Relaxed crystal structures

Co2PdNb4Te12 (C2/m), relaxed in r2SCAN+rVV10:
{"group": "C2/m", "cell": {"a": 14.05, "b": 3.61, "c": 20.505, "beta": 107.8}, "sites": [["Co", "4i", 0.2219, 0, 0.2827], ["Pd", "2a", 0, 0, 0], ["Nb", "4i", 0.2611, 0, 0.5986], ["Nb", "4i", 0.3845, 0, 0.8504], ["Te", "4i", 0.0444, 0, 0.8854], ["Te", "4i", 0.1298, 0, 0.4571], ["Te", "4i", 0.1897, 0, 0.0722], ["Te", "4i", 0.193, 0, 0.7666], ["Te", "4i", 0.3768, 0, 0.3854], ["Te", "4i", 0.4101, 0, 0.7199]]}

PdRu2Nb4Te12 (C2/m), relaxed in r2SCAN+rVV10:
{"group": "C2/m", "cell": {"a": 14.269, "b": 3.655, "c": 20.833, "beta": 112.93}, "sites": [["Ru", "4i", 0.2358, 0, 0.2894], ["Pd", "2a", 0, 0, 0], ["Nb", "4i", 0.244, 0, 0.5978], ["Nb", "4i", 0.3745, 0, 0.8494], ["Te", "4i", 0.0377, 0, 0.8877], ["Te", "4i", 0.1402, 0, 0.4477], ["Te", "4i", 0.1957, 0, 0.0759], ["Te", "4i", 0.1741, 0, 0.7601], ["Te", "4i", 0.401, 0, 0.4051], ["Te", "4i", 0.4059, 0, 0.7234]]}

PdRh2Nb4Te12 (C2/m), relaxed in r2SCAN+rVV10:
{"group": "C2/m", "cell": {"a": 14.103, "b": 3.682, "c": 20.689, "beta": 109.38}, "sites": [["Rh", "4i", 0.2296, 0, 0.2839], ["Pd", "2a", 0, 0, 0], ["Nb", "4i", 0.2525, 0, 0.5986], ["Nb", "4i", 0.378, 0, 0.8488], ["Te", "4i", 0.0377, 0, 0.8851], ["Te", "4i", 0.1372, 0, 0.4531], ["Te", "4i", 0.1912, 0, 0.0738], ["Te", "4i", 0.182, 0, 0.7668], ["Te", "4i", 0.3896, 0, 0.3959], ["Te", "4i", 0.4093, 0, 0.72]]}

Co2PdNb4S12 (C2/m), relaxed in r2SCAN+rVV10:
{"group": "C2/m", "cell": {"a": 12.435, "b": 3.305, "c": 18.78, "beta": 111.65}, "sites": [["Co", "4i", 0.2431, 0, 0.2864], ["Pd", "2a", 0, 0, 0], ["Nb", "4i", 0.2516, 0, 0.5907], ["Nb", "4i", 0.3686, 0, 0.849], ["S", "4i", 0.0274, 0, 0.8839], ["S", "4i", 0.1301, 0, 0.4456], ["S", "4i", 0.1976, 0, 0.0775], ["S", "4i", 0.1738, 0, 0.7567], ["S", "4i", 0.3847, 0, 0.4016], ["S", "4i", 0.3868, 0, 0.7206]]}

Co2PdNb4S12 (C2/m), relaxed in r2SCAN:
{"group": "C2/m", "cell": {"a": 12.919, "b": 3.318, "c": 19.011, "beta": 112.63}, "sites": [["Co", "4i", 0.2389, 0, 0.2869], ["Pd", "2a", 0, 0, 0], ["Nb", "4i", 0.2537, 0, 0.5907], ["Nb", "4i", 0.3714, 0, 0.8484], ["S", "4i", 0.0252, 0, 0.8848], ["S", "4i", 0.1334, 0, 0.4456], ["S", "4i", 0.1915, 0, 0.0793], ["S", "4i", 0.1822, 0, 0.7556], ["S", "4i", 0.3776, 0, 0.4021], ["S", "4i", 0.3862, 0, 0.7205]]}

Co2PtNb4Se12 (C2/m), relaxed in r2SCAN+rVV10:
{"group": "C2/m", "cell": {"a": 13.11, "b": 3.401, "c": 19.231, "beta": 109.13}, "sites": [["Co", "4i", 0.2282, 0, 0.282], ["Pt", "2a", 0, 0, 0], ["Nb", "4i", 0.2585, 0, 0.594], ["Nb", "4i", 0.3789, 0, 0.8512], ["Se", "4i", 0.0381, 0, 0.8838], ["Se", "4i", 0.1275, 0, 0.4522], ["Se", "4i", 0.1928, 0, 0.073], ["Se", "4i", 0.1874, 0, 0.7647], ["Se", "4i", 0.3768, 0, 0.3907], ["Se", "4i", 0.4018, 0, 0.7204]]}

PdRh2Nb4Se12 (C2/m), relaxed in r2SCAN+rVV10:
{"group": "C2/m", "cell": {"a": 13.132, "b": 3.486, "c": 19.571, "beta": 111.5}, "sites": [["Rh", "4i", 0.2396, 0, 0.2856], ["Pd", "2a", 0, 0, 0], ["Nb", "4i", 0.2483, 0, 0.5932], ["Nb", "4i", 0.3707, 0, 0.849], ["Se", "4i", 0.0299, 0, 0.8842], ["Se", "4i", 0.1348, 0, 0.4462], ["Se", "4i", 0.1958, 0, 0.0765], ["Se", "4i", 0.1719, 0, 0.7621], ["Se", "4i", 0.3936, 0, 0.4067], ["Se", "4i", 0.3996, 0, 0.7207]]}
